Relaxed structures: Fd-3m NdMg2(110) on P63/mmc Li3P(10-11)

2 cells of NdMg2(110) on 3 of Li3P(10-11), with [1-12] along [1-10-1]; the film is strained by +3.5% and −3.2% in the plane and −0.4% along its normal. The learned potential PET-MAD placed the film on the substrate, for up to three pairs of terminations. DFT then relaxed up to 6 Å on each side of the interface, with the rest of the substrate held and the rest of the film rigid, and the same atoms of each slab alone.

The interface (126 Li, 32 Mg, 16 Nd and 42 P atoms), relaxed in r2SCAN+rVV10:
216
Lattice="-6.3316 -8.3738 0 6.3316 -8.3738 0 0 0 48" pbc="T T F"
Li 0.018 -14.686 6.82
Li -2.092 -6.312 6.82
Li 2.129 -6.312 6.82
Li -2.108 -12.14 6.881
Li 2.113 -12.14 6.881
Li 0.003 -3.766 6.881
Li -4.219 -9.772 7.106
Li 0.002 -9.772 7.106
Li 4.223 -9.772 7.106
P -2.109 -8.506 7.72
P 2.112 -8.506 7.72
P 0.001 -0.133 7.72
P 0.003 -12.401 8.027
P -2.108 -4.027 8.027
P 2.113 -4.027 8.027
Li -4.221 -7.856 8.705
Li 0.001 -7.856 8.705
Li 4.222 -7.856 8.705
Li -2.108 -10.611 8.868
Li 2.113 -10.611 8.868
Li 0.003 -2.237 8.868
Li -0.002 -14.657 9.36
Li -2.112 -6.284 9.36
Li 2.109 -6.284 9.36
Li -2.111 -13.002 9.624
Li 2.11 -13.002 9.624
Li -0.001 -4.628 9.624
Li 0 -11.375 10.345
Li -2.111 -3.001 10.345
Li 2.11 -3.001 10.345
Li -2.11 -8.493 10.365
Li 2.111 -8.493 10.365
Li 0.001 -0.119 10.365
P -4.221 -6.793 10.914
P 0 -6.793 10.914
P 4.221 -6.793 10.914
P -2.111 -10.762 11.434
P 2.11 -10.762 11.434
P 0 -2.388 11.434
Li 0 -14.658 11.976
Li -4.221 -9.08 11.978
Li 0 -9.08 11.978
Li 4.221 -9.08 11.978
Li -2.11 -6.284 11.976
Li 2.111 -6.284 11.976
Li -2.11 -13.001 12.526
Li 2.111 -13.001 12.526
Li 0 -4.627 12.526
Li 0 -11.331 13.07
Li -2.11 -2.957 13.07
Li 2.111 -2.957 13.07
Li -2.11 -9.674 13.62
Li 2.111 -9.674 13.62
Li -4.221 -6.878 13.618
Li 0 -6.878 13.618
Li 4.221 -6.878 13.618
Li 0 -1.3 13.62
P 0 -13.594 14.168
P -2.11 -5.221 14.168
P 2.11 -5.221 14.168
P -4.221 -9.142 14.716
P 0 -9.142 14.716
P 4.221 -9.142 14.716
Li 0 -15.858 15.267
Li -2.11 -13.063 15.264
Li 2.111 -13.063 15.264
Li -2.11 -7.484 15.267
Li 2.111 -7.484 15.267
Li 0 -4.689 15.264
Li 0 -11.405 15.815
Li -2.11 -3.031 15.815
Li 2.11 -3.031 15.815
Li -2.11 -9.735 16.359
Li 2.111 -9.735 16.359
Li 0 -1.361 16.359
Li 0 -13.656 16.907
Li -4.221 -8.078 16.909
Li 0 -8.078 16.909
Li 4.221 -8.078 16.909
Li -2.11 -5.282 16.907
Li 2.111 -5.282 16.907
P -2.11 -11.999 17.457
P 2.111 -11.999 17.457
P 0 -3.625 17.457
P 0 -15.92 18.005
P -2.11 -7.546 18.005
P 2.111 -7.546 18.005
Li 0 -11.467 18.553
Li -4.221 -5.888 18.555
Li 0 -5.888 18.555
Li 4.221 -5.888 18.555
Li -2.11 -3.093 18.553
Li 2.11 -3.093 18.553
Li -2.11 -9.809 19.103
Li 2.111 -9.809 19.103
Li 0 -1.435 19.103
Li -4.221 -8.139 19.648
Li 0 -8.139 19.648
Li 4.221 -8.14 19.648
Li 0 -14.856 20.198
Li -2.11 -12.06 20.196
Li 2.111 -12.06 20.196
Li -2.11 -6.482 20.198
Li 2.111 -6.482 20.198
Li 0 -3.687 20.196
P -4.221 -10.403 20.746
P 0 -10.403 20.746
P 4.221 -10.403 20.746
P -4.221 -5.95 21.294
P 0 -5.95 21.294
P 4.221 -5.95 21.294
Li 0 -12.666 21.844
Li -2.11 -9.871 21.842
Li 2.111 -9.871 21.842
Li -2.11 -4.292 21.844
Li 2.111 -4.292 21.844
Li 0 -1.497 21.842
Li -4.221 -8.213 22.392
Li 0 -8.213 22.392
Li 4.221 -8.213 22.392
Li 0 -14.918 22.936
Li -2.111 -6.544 22.936
Li 2.111 -6.544 22.936
Li -2.11 -13.26 23.487
Li 2.111 -13.26 23.487
Li -4.221 -10.465 23.485
Li 0 -10.465 23.485
Li 4.221 -10.465 23.485
Li 0 -4.886 23.487
P -2.107 -8.813 24.024
P 2.112 -8.834 24.006
P -0.002 -0.44 24.025
P -0.008 -12.683 24.62
P -2.102 -4.309 24.622
P 2.111 -4.35 24.616
Li -2.1 -11.075 25.142
Li 2.111 -11.104 25.075
Li -4.219 -8.287 25.097
Li 0.018 -8.243 25.063
Li 4.206 -8.245 25.066
Li -0.01 -2.702 25.145
Li 0.077 -14.978 25.61
Li -2.186 -6.604 25.61
Li 2.113 -6.622 25.794
Li -2.061 -13.37 26.124
Li -0.046 -4.997 26.122
Li 2.11 -13.23 26.233
Li 2.109 -9.041 26.635
Li -2.028 -8.87 26.711
Li -0.075 -0.495 26.71
Li 2.113 -3.244 26.842
Li -0.035 -11.698 26.987
Li -2.074 -3.327 26.997
P -4.218 -7.06 27.163
P 0.053 -7.256 27.254
P 4.178 -7.254 27.258
P -2.189 -11.108 28.053
P 2.107 -11.125 28.057
P 0.087 -2.735 28.053
Li -4.22 -9.179 28.184
Li -0.097 -14.985 28.277
Li -2.003 -6.616 28.277
Li 2.116 -7.554 28.512
Li -0.263 -9.454 28.625
Li 4.503 -9.453 28.627
Li 0.661 -5.18 28.602
Li 3.567 -5.176 28.608
Li 2.122 -13.51 28.988
Nd -0.775 -12.257 30.487
Nd -4.204 -10.809 30.479
Nd -1.303 -3.887 30.496
Mg 0.326 -7.228 30.62
Mg 3.924 -7.226 30.612
Mg 0.655 -15.739 30.846
Nd 2.123 -10.292 30.779
Mg -2.731 -7.363 30.852
Mg 2.125 -5.279 31.91
Mg 2.125 -13.492 32.096
Mg -1.023 -9.393 32.091
Mg 5.273 -9.391 32.09
Mg -2.641 -11.504 33.538
Mg 0.561 -3.13 33.538
Nd -1.082 -14.571 33.611
Nd -0.998 -6.198 33.619
Mg 0.522 -11.475 33.673
Mg 3.728 -11.474 33.674
Nd -4.205 -8.382 33.661
Nd 2.128 -8.37 33.705
Mg -1.062 -9.397 35.146
Mg 5.314 -9.396 35.145
Mg 2.127 -5.199 35.115
Mg 2.126 -13.572 35.161
Mg 0.547 -15.677 36.679
Nd -1.038 -12.569 36.704
Nd -4.209 -10.409 36.698
Nd 2.123 -10.409 36.698
Mg -2.622 -7.301 36.678
Mg 0.547 -7.303 36.679
Mg 3.709 -7.301 36.678
Nd -1.038 -4.195 36.704
Mg 2.127 -13.606 38.222
Mg -1.038 -9.374 38.218
Mg 5.294 -9.374 38.218
Mg 2.127 -5.232 38.222
Nd -1.044 -14.62 39.736
Mg -2.626 -11.488 39.748
Mg 3.705 -11.488 39.748
Nd -4.204 -8.359 39.74
Nd 2.127 -8.359 39.74
Nd -1.044 -6.246 39.736
Mg 0.54 -11.493 39.751
Mg 0.54 -3.12 39.751
Mg 2.126 -13.698 41.248
Mg -1.037 -9.284 41.244
Mg 5.294 -9.284 41.244
Mg 2.126 -5.324 41.248

The strained slab of Fd-3m NdMg2(110) alone (32 Mg and 16 Nd atoms), relaxed in r2SCAN+rVV10:
48
Lattice="-6.3316 -8.3738 0 6.3316 -8.3738 0 0 0 24" pbc="T T F"
Mg 0.548 -15.658 6.71
Mg -2.618 -7.286 6.709
Mg 0.548 -7.284 6.71
Mg 3.714 -7.286 6.709
Nd -1.036 -12.546 6.845
Nd -4.2 -10.398 6.848
Nd 2.132 -10.398 6.848
Nd -1.036 -4.173 6.845
Mg 2.132 -13.519 8.08
Mg -1.034 -9.425 8.079
Mg 5.298 -9.425 8.079
Mg 2.132 -5.145 8.08
Nd -1.034 -14.57 9.644
Nd -4.2 -8.373 9.642
Nd 2.132 -8.373 9.642
Nd -1.034 -6.196 9.644
Mg -2.616 -11.472 9.71
Mg 0.548 -11.472 9.71
Mg 3.716 -11.472 9.71
Mg 0.548 -3.098 9.71
Mg 2.133 -13.577 11.205
Mg -1.034 -9.365 11.205
Mg 5.298 -9.365 11.205
Mg 2.132 -5.203 11.205
Mg 0.553 -15.658 12.74
Mg -2.617 -7.283 12.74
Mg 0.553 -7.284 12.74
Mg 3.715 -7.283 12.74
Nd -1.033 -12.55 12.765
Nd -4.203 -10.39 12.759
Nd 2.128 -10.39 12.759
Nd -1.033 -4.176 12.765
Mg 2.132 -13.587 14.283
Mg -1.032 -9.356 14.28
Mg 5.299 -9.356 14.28
Mg 2.132 -5.213 14.283
Nd -1.039 -14.601 15.798
Mg -2.621 -11.47 15.809
Mg 0.545 -11.475 15.812
Mg 3.711 -11.47 15.809
Nd -4.199 -8.34 15.801
Nd 2.133 -8.34 15.801
Nd -1.039 -6.227 15.798
Mg 0.545 -3.101 15.812
Mg 2.132 -13.679 17.31
Mg -1.032 -9.265 17.305
Mg 5.3 -9.265 17.305
Mg 2.132 -5.306 17.31

The interface (126 Li, 32 Mg, 16 Nd and 42 P atoms), relaxed in r2SCAN+rVV10:
216
Lattice="-6.3316 -8.3738 0 6.3316 -8.3738 0 0 0 48" pbc="T T F"
Li 0.018 -14.686 7.157
Li -2.108 -12.14 7.218
Li 2.113 -12.14 7.218
Li -2.092 -6.312 7.157
Li 2.129 -6.312 7.157
Li 0.003 -3.766 7.218
Li -4.219 -9.772 7.443
Li 0.002 -9.772 7.443
Li 4.223 -9.772 7.443
P -2.109 -8.506 8.058
P 2.112 -8.506 8.058
P 0.001 -0.133 8.058
P 0.003 -12.401 8.364
P -2.108 -4.027 8.364
P 2.113 -4.027 8.364
Li -4.221 -7.856 9.042
Li 0.001 -7.856 9.042
Li 4.222 -7.856 9.042
Li -2.108 -10.611 9.206
Li 2.113 -10.611 9.206
Li 0.003 -2.237 9.206
Li -0.002 -14.657 9.697
Li -2.112 -6.284 9.697
Li 2.109 -6.284 9.697
Li -2.111 -13.002 9.961
Li 2.11 -13.002 9.961
Li -0.001 -4.628 9.961
Li 0 -11.375 10.683
Li -2.11 -8.493 10.702
Li 2.111 -8.493 10.702
Li -2.111 -3.001 10.683
Li 2.11 -3.001 10.683
Li 0.001 -0.119 10.702
P -4.221 -6.793 11.251
P 0 -6.793 11.251
P 4.221 -6.793 11.251
P -2.111 -10.762 11.771
P 2.11 -10.762 11.771
P 0 -2.388 11.771
Li 0 -14.658 12.313
Li -4.221 -9.08 12.315
Li 0 -9.08 12.315
Li 4.221 -9.08 12.315
Li -2.11 -6.284 12.313
Li 2.111 -6.284 12.313
Li -2.11 -13.001 12.863
Li 2.111 -13.001 12.863
Li 0 -4.627 12.863
Li 0 -11.331 13.407
Li -2.11 -2.957 13.407
Li 2.111 -2.957 13.407
Li -2.11 -9.674 13.957
Li 2.111 -9.674 13.957
Li -4.221 -6.878 13.955
Li 0 -6.878 13.955
Li 4.221 -6.878 13.955
Li 0 -1.3 13.957
P 0 -13.594 14.505
P -2.11 -5.221 14.505
P 2.11 -5.221 14.505
P -4.221 -9.142 15.054
P 0 -9.142 15.054
P 4.221 -9.142 15.054
Li 0 -15.858 15.604
Li -2.11 -13.063 15.602
Li 2.111 -13.063 15.602
Li -2.11 -7.484 15.604
Li 2.111 -7.484 15.604
Li 0 -4.689 15.602
Li 0 -11.405 16.152
Li -2.11 -3.031 16.152
Li 2.11 -3.031 16.152
Li -2.11 -9.735 16.696
Li 2.111 -9.735 16.696
Li 0 -1.361 16.696
Li 0 -13.656 17.244
Li -4.221 -8.078 17.246
Li 0 -8.078 17.246
Li 4.221 -8.078 17.246
Li -2.11 -5.282 17.244
Li 2.111 -5.282 17.244
P -2.11 -11.999 17.794
P 2.111 -11.999 17.794
P 0 -3.625 17.794
P 0 -15.92 18.343
P -2.11 -7.546 18.343
P 2.111 -7.546 18.343
Li 0 -11.467 18.891
Li -4.221 -5.888 18.893
Li 0 -5.888 18.893
Li 4.221 -5.888 18.893
Li -2.11 -3.093 18.891
Li 2.11 -3.093 18.891
Li -2.11 -9.809 19.441
Li 2.111 -9.809 19.441
Li 0 -1.435 19.441
Li -4.221 -8.139 19.985
Li 0 -8.139 19.985
Li 4.221 -8.14 19.985
Li 0 -14.856 20.535
Li -2.11 -12.06 20.533
Li 2.111 -12.06 20.533
Li -2.11 -6.482 20.535
Li 2.111 -6.482 20.535
Li 0 -3.687 20.533
P -4.221 -10.403 21.083
P 0 -10.403 21.083
P 4.221 -10.403 21.083
P -4.221 -5.95 21.631
P 0 -5.95 21.631
P 4.221 -5.95 21.631
Li 0 -12.666 22.181
Li -2.11 -9.871 22.179
Li 2.111 -9.871 22.179
Li -2.11 -4.292 22.181
Li 2.111 -4.292 22.181
Li 0 -1.497 22.179
Li -4.221 -8.213 22.73
Li 0 -8.213 22.73
Li 4.221 -8.213 22.73
Li 0 -14.918 23.274
Li -2.111 -6.544 23.274
Li 2.111 -6.544 23.274
Li -2.11 -13.26 23.824
Li 2.111 -13.26 23.824
Li -4.221 -10.465 23.822
Li 0 -10.465 23.822
Li 4.221 -10.465 23.822
Li 0 -4.886 23.824
P -2.096 -8.826 24.365
P 2.111 -8.763 24.375
P -0.014 -0.452 24.365
P -0.029 -12.735 24.912
P -2.081 -4.361 24.912
P 2.11 -4.353 24.959
Li -4.221 -8.264 25.374
Li -2.069 -11.074 25.468
Li 2.11 -11.024 25.45
Li -0.012 -8.275 25.491
Li 4.233 -8.276 25.491
Li -0.041 -2.7 25.467
Li 0.019 -14.966 26.067
Li -2.129 -6.592 26.067
Li 2.111 -6.613 26.062
Li 2.111 -13.298 26.403
Li -2.176 -13.358 26.516
Li 0.065 -4.984 26.516
Li -2.146 -8.869 27.075
Li 2.11 -8.827 27.103
Li 2.11 -3.219 27.129
Li 0.035 -0.494 27.076
Li -0.054 -11.896 27.24
Li -2.056 -3.521 27.239
P -4.221 -7.179 27.474
P -0.066 -7.199 27.734
P 4.288 -7.199 27.734
P 2.111 -11.139 27.894
P -2.16 -11.065 28.363
P 0.049 -2.691 28.364
Li 0.07 -9.715 28.526
Li 4.15 -9.715 28.527
Li -4.221 -9.373 28.715
Li 0.286 -15.331 28.937
Li -2.395 -6.961 28.938
Li 2.114 -13.382 29.049
Li 2.111 -6.741 29.037
Li -1.761 -13.363 29.205
Li -0.349 -4.99 29.205
Mg 2.111 -3.344 30.054
Mg 2.11 -10.801 30.36
Mg -0.279 -7.698 30.385
Mg 4.504 -7.697 30.385
Nd -1.336 -10.673 31.431
Nd -0.773 -2.3 31.431
Mg 0.405 -13.708 31.647
Mg -2.512 -5.335 31.648
Nd -4.219 -8.307 32.006
Mg 0.618 -5.389 32
Mg 3.608 -5.389 32.001
Nd 2.113 -8.477 32.464
Mg 2.113 -11.724 33.26
Mg -1.112 -7.522 33.328
Mg 5.338 -7.522 33.328
Mg 2.112 -3.184 33.26
Nd -1.021 -12.703 34.845
Nd -4.218 -6.444 34.832
Nd -1.084 -4.33 34.845
Mg -2.647 -9.587 34.894
Mg 0.54 -1.214 34.894
Mg 0.468 -9.64 35.023
Mg 3.757 -9.639 35.025
Nd 2.113 -6.404 35.012
Mg 2.112 -11.684 36.398
Mg -1.052 -7.499 36.403
Mg 5.28 -7.499 36.403
Mg 2.112 -3.31 36.398
Mg 0.533 -13.78 37.89
Mg -2.637 -5.404 37.891
Mg 0.532 -5.406 37.89
Mg 3.695 -5.405 37.891
Nd -1.056 -10.719 38.031
Nd -4.224 -8.466 38.036
Nd 2.108 -8.466 38.036
Nd -1.056 -2.345 38.031
Mg 2.115 -11.743 39.519
Mg -1.051 -7.45 39.512
Mg 5.28 -7.45 39.512
Mg 2.115 -3.369 39.519
Nd -1.051 -12.672 40.748
Nd -4.226 -6.526 40.743
Nd 2.105 -6.526 40.743
Nd -1.051 -4.298 40.748
Mg -2.641 -9.593 40.924
Mg 0.522 -9.6 40.926
Mg 3.691 -9.593 40.924
Mg 0.522 -1.226 40.926

The strained slab of Fd-3m NdMg2(110) alone (32 Mg and 16 Nd atoms), relaxed in r2SCAN+rVV10:
48
Lattice="-6.3316 -8.3738 0 6.3316 -8.3738 0 0 0 24" pbc="T T F"
Mg 2.119 -11.446 6.683
Mg -1.043 -7.782 6.683
Mg 5.285 -7.782 6.683
Mg 2.119 -3.073 6.682
Mg 0.537 -13.801 8.113
Mg -2.628 -5.428 8.113
Mg 0.537 -5.427 8.114
Mg 3.703 -5.427 8.114
Nd -1.047 -10.645 8.357
Nd -4.211 -8.583 8.354
Nd 2.12 -8.583 8.357
Nd -1.047 -2.271 8.357
Mg 2.12 -11.718 9.725
Mg -1.046 -7.51 9.726
Mg 5.286 -7.51 9.726
Mg 2.12 -3.343 9.724
Nd -1.044 -12.744 11.203
Nd -4.211 -6.484 11.203
Nd 2.121 -6.483 11.204
Nd -1.045 -4.37 11.203
Mg -2.629 -9.612 11.326
Mg 0.537 -9.613 11.326
Mg 3.703 -9.612 11.326
Mg 0.537 -1.239 11.325
Mg 2.12 -11.705 12.785
Mg -1.044 -7.521 12.79
Mg 5.288 -7.521 12.79
Mg 2.12 -3.332 12.785
Mg 0.541 -13.802 14.277
Mg -2.629 -5.426 14.279
Mg 0.541 -5.428 14.277
Mg 3.703 -5.426 14.279
Nd -1.048 -10.74 14.419
Nd -4.215 -8.488 14.424
Nd 2.116 -8.488 14.424
Nd -1.048 -2.366 14.419
Mg 2.123 -11.765 15.907
Mg -1.043 -7.472 15.9
Mg 5.288 -7.472 15.9
Mg 2.123 -3.391 15.907
Nd -1.043 -12.694 17.136
Nd -4.218 -6.548 17.13
Nd 2.114 -6.548 17.13
Nd -1.043 -4.32 17.136
Mg -2.633 -9.615 17.311
Mg 0.53 -9.622 17.314
Mg 3.699 -9.615 17.311
Mg 0.53 -1.248 17.314

The interface (126 Li, 32 Mg, 16 Nd and 42 P atoms), relaxed in r2SCAN+rVV10:
216
Lattice="-6.3316 -8.3738 0 6.3316 -8.3738 0 0 0 50.4" pbc="T T F"
Li -2.107 -13.022 7.244
Li 2.114 -13.022 7.244
Li 0.004 -4.648 7.244
P 0.004 -12.36 8.338
P -2.106 -3.986 8.338
P 2.115 -3.986 8.338
Li -2.108 -10.896 8.728
Li 2.113 -10.896 8.728
Li 0.003 -2.522 8.728
Li 0.001 -14.544 9.448
Li -2.11 -6.17 9.448
Li 2.111 -6.17 9.448
Li -2.108 -12.985 9.973
Li 2.113 -12.985 9.973
Li 0.002 -4.611 9.973
Li 0.002 -11.266 10.476
Li -2.108 -2.892 10.476
Li 2.113 -2.892 10.476
Li -2.11 -8.43 10.765
Li 2.111 -8.43 10.765
Li 0 -0.056 10.765
P -4.22 -6.913 10.979
P 0.001 -6.913 10.979
P 4.222 -6.913 10.979
P -2.109 -10.748 11.585
P 2.112 -10.748 11.585
P 0.001 -2.374 11.585
Li -0.001 -14.613 12.11
Li -2.111 -6.239 12.11
Li 2.11 -6.239 12.11
Li -4.22 -9.12 12.161
Li 0.001 -9.12 12.161
Li 4.222 -9.12 12.161
Li -2.11 -13.005 12.697
Li 2.111 -13.005 12.697
Li 0 -4.631 12.697
Li 0 -11.338 13.216
Li -2.111 -2.964 13.216
Li 2.11 -2.964 13.216
Li -2.11 -9.674 13.761
Li 2.111 -9.674 13.761
Li -4.221 -6.878 13.759
Li 0 -6.878 13.759
Li 4.221 -6.878 13.759
Li 0 -1.3 13.761
P 0 -13.594 14.309
P -2.11 -5.221 14.309
P 2.11 -5.221 14.309
P -4.221 -9.142 14.857
P 0 -9.142 14.857
P 4.221 -9.142 14.857
Li 0 -15.858 15.407
Li -2.11 -13.063 15.405
Li 2.111 -13.063 15.405
Li -2.11 -7.484 15.407
Li 2.111 -7.484 15.407
Li 0 -4.689 15.405
Li 0 -11.405 15.956
Li -2.11 -3.031 15.956
Li 2.11 -3.031 15.956
Li -2.11 -9.735 16.5
Li 2.111 -9.735 16.5
Li 0 -1.361 16.5
Li 0 -13.656 17.048
Li -4.221 -8.078 17.05
Li 0 -8.078 17.05
Li 4.221 -8.078 17.05
Li -2.11 -5.282 17.048
Li 2.111 -5.282 17.048
P -2.11 -11.999 17.598
P 2.111 -11.999 17.598
P 0 -3.625 17.598
P 0 -15.92 18.146
P -2.11 -7.546 18.146
P 2.111 -7.546 18.146
Li 0 -11.467 18.694
Li -4.221 -5.888 18.696
Li 0 -5.888 18.696
Li 4.221 -5.888 18.696
Li -2.11 -3.093 18.694
Li 2.11 -3.093 18.694
Li -2.11 -9.809 19.244
Li 2.111 -9.809 19.244
Li 0 -1.435 19.244
Li -4.221 -8.139 19.789
Li 0 -8.139 19.789
Li 4.221 -8.14 19.789
Li 0 -14.856 20.339
Li -2.11 -12.06 20.337
Li 2.111 -12.06 20.337
Li -2.11 -6.482 20.339
Li 2.111 -6.482 20.339
Li 0 -3.687 20.337
P -4.221 -10.403 20.887
P 0 -10.403 20.887
P 4.221 -10.403 20.887
P -4.221 -5.95 21.435
P 0 -5.95 21.435
P 4.221 -5.95 21.435
Li 0 -12.666 21.985
Li -2.11 -9.871 21.983
Li 2.111 -9.871 21.983
Li -2.11 -4.292 21.985
Li 2.111 -4.292 21.985
Li 0 -1.497 21.983
Li -4.221 -8.213 22.533
Li 0 -8.213 22.533
Li 4.221 -8.213 22.533
Li 0 -14.918 23.077
Li -2.111 -6.544 23.077
Li 2.111 -6.544 23.077
Li -2.11 -13.26 23.627
Li 2.111 -13.26 23.627
Li -4.221 -10.465 23.626
Li 0 -10.465 23.626
Li 4.221 -10.465 23.626
Li 0 -4.886 23.627
P -2.11 -8.807 24.176
P 2.111 -8.807 24.176
P 0 -0.433 24.176
P 0 -12.728 24.724
P -2.11 -4.354 24.724
P 2.111 -4.354 24.724
Li -2.11 -11.07 25.274
Li 2.111 -11.071 25.274
Li -4.221 -8.275 25.272
Li 0 -8.275 25.272
Li 4.221 -8.275 25.272
Li 0 -2.697 25.274
Li 0.002 -15.008 25.762
Li -2.106 -6.593 25.936
Li 2.105 -6.591 25.938
Li -0.003 -4.924 26.362
Li -2.146 -13.293 26.452
Li 2.151 -13.291 26.453
Li -2.138 -3.002 26.676
Li 2.139 -3.019 26.682
Li 0 -11.562 26.928
Li -1.993 -8.893 26.903
Li 1.993 -8.892 26.902
Li -0.003 -0.406 27.047
P 0 -7.252 27.478
P -4.224 -7.216 27.522
P 4.223 -7.217 27.525
P 0.001 -2.727 27.827
P -2.129 -11.147 28.092
P 2.129 -11.147 28.09
Li 0 -14.675 28.382
Li -3.968 -9.457 28.563
Li 3.958 -9.453 28.578
Li -2.097 -6.926 28.813
Li 2.097 -6.926 28.815
Li -0.001 -9.362 28.861
Li 0.001 -5.146 29.002
Li -1.953 -3.527 28.977
Li 1.95 -3.518 28.989
Li 2.199 -13.45 29.255
Li -2.2 -13.448 29.256
Li 0.003 -11.765 29.618
Li -4.776 -7.482 30.111
Li 4.779 -7.475 30.119
Li -0.005 -1.786 30.068
P -1.964 -5.209 30.57
P 1.964 -5.208 30.572
P 0.008 -13.981 30.837
Li -2.892 -11.281 30.899
Li 2.894 -11.286 30.899
Li -0.001 -6.924 30.967
Nd -0.003 -4.103 32.377
Mg -4.761 -9.331 32.513
Mg 4.753 -9.332 32.514
Mg -1.609 -9.099 32.516
Mg 1.599 -9.103 32.513
Nd -3.418 -6.093 32.7
Nd 3.398 -6.099 32.711
Nd -0.006 -12.12 32.99
Mg -3.14 -11.282 34.111
Mg 3.13 -11.281 34.11
Mg -0.003 -7.145 34.123
Mg -0.006 -15.536 34.189
Mg -1.583 -5.009 35.606
Mg 1.573 -5.009 35.609
Nd -0.004 -1.886 35.552
Mg -1.591 -13.39 35.748
Mg 1.582 -13.39 35.747
Nd -3.138 -8.151 35.672
Nd 3.13 -8.152 35.675
Nd -0.004 -10.255 35.914
Mg -0.004 -15.487 37.239
Mg -3.191 -11.299 37.214
Mg 3.181 -11.299 37.214
Mg -0.005 -7.064 37.218
Nd -0.008 -12.294 38.783
Mg -4.753 -9.186 38.764
Mg -1.584 -9.188 38.764
Mg 1.578 -9.186 38.764
Mg 4.747 -9.188 38.764
Nd -3.17 -6.08 38.789
Nd 3.162 -6.08 38.789
Nd -0.008 -3.92 38.783
Mg -0.005 -15.49 40.307
Mg -3.169 -11.259 40.304
Mg 3.162 -11.259 40.304
Mg -0.005 -7.117 40.307
Mg -1.592 -13.378 41.836
Mg 1.574 -13.373 41.834
Nd -0.004 -10.244 41.825
Nd -3.175 -8.131 41.822
Nd 3.156 -8.131 41.822
Mg -1.592 -5.004 41.836
Mg 1.574 -4.999 41.834
Nd -0.004 -1.87 41.825
Mg -0.005 -15.583 43.334
Mg -3.169 -11.169 43.329
Mg 3.163 -11.169 43.329
Mg -0.005 -7.209 43.334
